Relaxed surfaces of Sr3Zr2S2O5 (Cmc21)

Miller indices refer to the conventional cell with roughly a = 23.0 Å, b = 5.8 Å, c = 5.8 Å. A slab's termination, or an adsorbate's site, needn't be the most stable one. Unless it was free, the lattice is the bulk crystal's, which may come from another functional.

A (100) slab (10 O, 4 S, 6 Sr and 4 Zr atoms), relaxed in r2SCAN:
24
Lattice="5.8638 0 0 0 5.8719 0 0 0 24.7112" pbc="T T F"
S 1.494 1.475 7.684
S 4.37 4.411 7.684
Sr 4.418 1.475 8.23
Sr 1.445 4.411 8.23
O 5.576 0.295 10.255
Zr 1.461 1.458 10.293
O 0.287 3.231 10.255
Zr 4.403 4.394 10.293
O 3.214 2.661 10.378
O 2.65 5.597 10.378
Sr 4.426 1.387 12.356
O 1.323 1.531 12.356
Sr 1.438 4.323 12.356
O 4.541 4.467 12.356
O 3.214 2.661 14.333
O 2.65 5.597 14.333
Zr 1.461 1.458 14.419
Zr 4.403 4.394 14.419
O 5.576 0.295 14.456
O 0.287 3.231 14.456
Sr 4.418 1.475 16.481
Sr 1.445 4.411 16.481
S 1.494 1.475 17.027
S 4.37 4.411 17.027
